Relaxed structures from a DFT study of the reaction O-H* + BCl3 → O-BCl2* + HCl (first ligand exchange) on hydroxylated α-Al2O3(0001), with 15.3 bridging OH per nm²

They can include metastable forms and reference structures, such as a clean host or a free molecule. Learned potentials proposed many of the starting structures, and made any amorphous part.

A slab (Al49BCl2H20O84), relaxed in r2SCAN+rVV10 with the first 35 atoms held:
156
Lattice="12.5758 0 0 -6.2879 10.891 0 0 0 22.5" pbc="T T F"
Al 0.001 0 6
Al 8.085 1.556 6
Al 3.594 3.112 6
Al -0.897 4.668 6
Al 7.187 6.224 6
Al 2.696 7.78 6
Al -1.796 9.335 6
O 11.002 0.59 6.137
O 1.299 1.069 6.137
O 3.871 1.453 6.137
O 6.511 2.146 6.137
O 9.383 2.625 6.137
O -0.621 3.009 6.137
O 2.019 3.702 6.137
O 4.892 4.181 6.137
O 7.464 4.565 6.137
O -2.472 5.258 6.137
O 0.401 5.737 6.137
O 2.972 6.121 6.137
O 5.612 6.814 6.137
O -4.091 7.293 6.137
O -1.519 7.677 6.137
O 1.121 8.369 6.137
O 3.994 8.848 6.137
O 6.565 9.233 6.137
O -3.37 9.925 6.137
O -0.498 10.404 6.137
O 2.074 10.788 6.137
Al 5.39 1.038 7.002
Al 0.899 2.594 7.002
Al 8.984 4.149 7.002
Al 4.492 5.705 7.002
Al 0.001 7.261 7.002
Al -4.49 8.817 7.002
Al 3.594 10.373 7.002
Al 2.696 0.519 7.279
Al 10.779 2.075 7.279
Al 6.29 3.632 7.281
Al 1.797 5.187 7.282
Al -2.695 6.742 7.281
Al 5.391 8.299 7.283
Al 0.899 9.856 7.281
O 4.278 0.065 8.28
O 6.789 0.561 8.277
O 9.598 0.934 8.277
O -0.215 1.621 8.279
O 2.299 2.113 8.273
O 5.107 2.489 8.277
O 7.869 3.178 8.28
O 10.382 3.671 8.274
O 0.616 4.047 8.279
O 3.374 4.737 8.288
O 5.888 5.226 8.275
O 8.699 5.601 8.277
O -1.11 6.289 8.283
O 1.401 6.785 8.284
O 4.2 7.152 8.289
O 6.97 7.845 8.277
O -3.09 8.339 8.276
O -0.279 8.712 8.283
O 2.474 9.401 8.283
O 4.991 9.894 8.276
O -4.774 10.268 8.277
Al 3.597 3.106 9.147
Al -0.899 4.663 9.148
Al 7.185 6.222 9.149
Al 8.088 1.557 9.151
Al 2.692 7.785 9.158
Al -1.794 9.335 9.15
Al -6.286 10.888 9.151
Al 5.393 1.038 9.612
Al 0.893 2.585 9.604
Al 8.98 4.152 9.61
Al 4.485 5.707 9.618
Al -0.001 7.265 9.614
Al -4.492 8.82 9.609
Al 3.593 10.378 9.612
O 8.361 0.128 10.457
O 11.188 0.482 10.465
O 1.115 0.963 10.462
O 3.875 1.674 10.463
O 6.697 2.037 10.467
O 9.201 2.525 10.465
O -0.621 3.239 10.453
O 2.21 3.572 10.45
O 4.707 4.075 10.463
O 7.462 4.79 10.46
O -2.283 5.15 10.457
O 0.231 5.647 10.481
O 2.942 6.342 10.506
O 5.799 6.702 10.457
O 8.298 7.189 10.458
O -1.519 7.904 10.463
O 1.301 8.245 10.499
O 3.808 8.739 10.453
O 6.566 9.459 10.457
O -3.183 9.815 10.463
O -0.678 10.3 10.468
Al 2.698 0.518 11.389
Al 10.786 2.082 11.389
Al 6.294 3.633 11.39
Al 1.806 5.13 11.36
Al -2.703 6.744 11.378
Al 5.404 8.302 11.385
Al 0.905 9.861 11.389
Al 12.556 0.024 11.724
Al 8.067 1.583 11.722
Al 3.586 3.125 11.72
Al -0.918 4.702 11.719
Al 7.162 6.246 11.722
Al 2.702 7.815 11.736
Al -1.817 9.356 11.719
O 0.636 4.244 12.529
O 4.252 7.324 12.525
O 6.942 0.448 12.612
O 9.609 1.111 12.566
O -0.417 1.55 12.621
O 2.445 2.006 12.599
H 0.343 2.156 12.641
O 5.118 2.657 12.57
O 7.664 3.103 12.625
O -2.034 3.568 12.607
H 8.414 3.722 12.649
O 3.16 4.656 12.598
O 6.035 5.114 12.602
H 3.901 5.284 12.635
O 8.704 5.765 12.557
O -1.34 6.224 12.605
O 6.775 7.772 12.617
O -2.952 8.231 12.598
H 7.532 8.38 12.643
O -0.279 8.88 12.593
O 2.285 9.351 12.591
O 5.136 9.786 12.593
H 3.036 9.966 12.635
O -4.765 10.44 12.562
O -2.216 10.877 12.626
H 4.82 0.606 12.651
H -0.636 6.887 12.65
O 1.643 6.755 12.873
H 7.343 0.171 13.44
H 2.803 1.739 13.448
H -1.655 3.3 13.447
H 6.406 4.847 13.446
H -2.593 7.955 13.444
H 5.467 9.502 13.448
H 9.779 1.353 13.476
H 5.287 2.904 13.479
H 0.794 4.432 13.458
H 8.888 5.995 13.467
H 4.387 7.497 13.458
H -0.169 9.228 13.479
H -4.596 10.666 13.476
B 1.668 6.751 14.181
Cl 0.55 5.774 15.199
Cl 2.777 7.714 15.216

A slab (Al49BCl2H20O84), relaxed in r2SCAN+rVV10 with the first 35 atoms held:
156
Lattice="12.5758 0 0 -6.2879 10.891 0 0 0 22.5" pbc="T T F"
Al 0.001 0 6
Al 8.085 1.556 6
Al 3.594 3.112 6
Al -0.897 4.668 6
Al 7.187 6.224 6
Al 2.696 7.78 6
Al -1.796 9.335 6
O 11.002 0.59 6.137
O 1.299 1.069 6.137
O 3.871 1.453 6.137
O 6.511 2.146 6.137
O 9.383 2.625 6.137
O -0.621 3.009 6.137
O 2.019 3.702 6.137
O 4.892 4.181 6.137
O 7.464 4.565 6.137
O -2.472 5.258 6.137
O 0.401 5.737 6.137
O 2.972 6.121 6.137
O 5.612 6.814 6.137
O -4.091 7.293 6.137
O -1.519 7.677 6.137
O 1.121 8.369 6.137
O 3.994 8.848 6.137
O 6.565 9.233 6.137
O -3.37 9.925 6.137
O -0.498 10.404 6.137
O 2.074 10.789 6.137
Al 5.391 1.038 7.002
Al 0.899 2.594 7.002
Al 8.984 4.149 7.002
Al 4.492 5.705 7.002
Al 0.001 7.261 7.002
Al -4.491 8.817 7.002
Al 3.594 10.373 7.002
Al 2.695 0.518 7.283
Al 10.78 2.073 7.281
Al 6.291 3.63 7.28
Al 1.798 5.187 7.28
Al -2.695 6.743 7.278
Al 5.39 8.299 7.283
Al 0.9 9.855 7.279
O 4.276 0.068 8.28
O 6.789 0.558 8.275
O 9.6 0.932 8.277
O -0.213 1.622 8.282
O 2.297 2.124 8.292
O 5.109 2.492 8.283
O 7.87 3.175 8.278
O 10.382 3.669 8.274
O 0.621 4.044 8.288
O 3.375 4.726 8.287
O 5.886 5.221 8.282
O 8.696 5.599 8.274
O -1.118 6.29 8.272
O 1.401 6.78 8.276
O 4.203 7.15 8.282
O 6.969 7.845 8.277
O -3.092 8.34 8.274
O -0.285 8.713 8.275
O 2.48 9.401 8.274
O 4.994 9.894 8.277
O -4.774 10.271 8.279
Al -0.905 4.667 9.141
Al 7.186 6.223 9.148
Al -1.797 9.336 9.148
Al 8.09 1.55 9.151
Al 3.604 3.11 9.153
Al 2.692 7.784 9.153
Al -6.286 10.89 9.158
Al 5.396 1.035 9.613
Al 0.896 2.594 9.621
Al 8.974 4.144 9.609
Al 4.49 5.706 9.616
Al -0.004 7.273 9.599
Al -4.495 8.819 9.61
Al 3.596 10.368 9.614
O 0.185 5.633 10.437
O 1.316 8.249 10.449
O 8.365 0.117 10.459
O 11.19 0.476 10.468
O 1.116 0.969 10.474
O 3.863 1.676 10.455
O 6.702 2.034 10.457
O 9.2 2.517 10.464
O -0.626 3.232 10.463
O 2.211 3.608 10.534
O 4.685 4.084 10.499
O 7.46 4.788 10.459
O -2.298 5.142 10.459
O 2.966 6.301 10.48
O 5.801 6.702 10.462
O 8.308 7.185 10.452
O -1.518 7.9 10.457
O 3.81 8.729 10.454
O 6.567 9.46 10.461
O -3.182 9.811 10.462
O -0.676 10.295 10.463
Al 1.72 5.206 11.342
Al 2.696 0.506 11.387
Al 10.779 2.064 11.39
Al 6.299 3.635 11.391
Al -2.693 6.744 11.38
Al 5.399 8.3 11.407
Al 0.92 9.835 11.383
Al 12.553 0.01 11.74
Al 8.061 1.574 11.723
Al 3.6 3.1 11.73
Al -0.95 4.678 11.711
Al 7.186 6.251 11.713
Al 2.722 7.776 11.731
Al -1.806 9.351 11.717
O 5.15 2.623 12.521
O 1.558 6.645 12.528
O 6.949 0.428 12.608
H 4.84 0.588 12.633
O 9.602 1.1 12.566
O -0.425 1.539 12.631
O 2.474 1.98 12.63
O 7.658 3.102 12.621
O 10.522 3.55 12.611
O 0.603 4.233 12.559
O 6.022 5.145 12.582
O 8.716 5.763 12.559
O -1.319 6.21 12.612
H -0.579 6.839 12.611
O 4.249 7.366 12.605
O 6.796 7.772 12.603
O -2.937 8.224 12.598
H 7.544 8.39 12.63
O -0.267 8.864 12.565
O 2.282 9.296 12.613
O 5.121 9.776 12.586
O -4.761 10.432 12.564
O -2.206 10.87 12.621
H 0.327 2.153 12.664
H 8.412 3.714 12.66
H 4.541 6.446 12.668
H 3.045 9.898 12.659
O 3.207 4.529 12.919
H 7.35 0.149 13.435
H 2.881 1.645 13.433
H 5.352 2.78 13.445
H -1.666 3.273 13.444
H -2.565 7.945 13.438
H 5.356 9.417 13.444
H 9.775 1.335 13.476
H 0.686 4.552 13.461
H 6.298 4.895 13.466
H 8.869 6.013 13.47
H 1.653 6.526 13.476
H -0.109 9.146 13.466
H -4.6 10.641 13.483
B 3.268 4.585 14.214
Cl 4.562 3.879 15.249
Cl 2.008 5.356 15.265
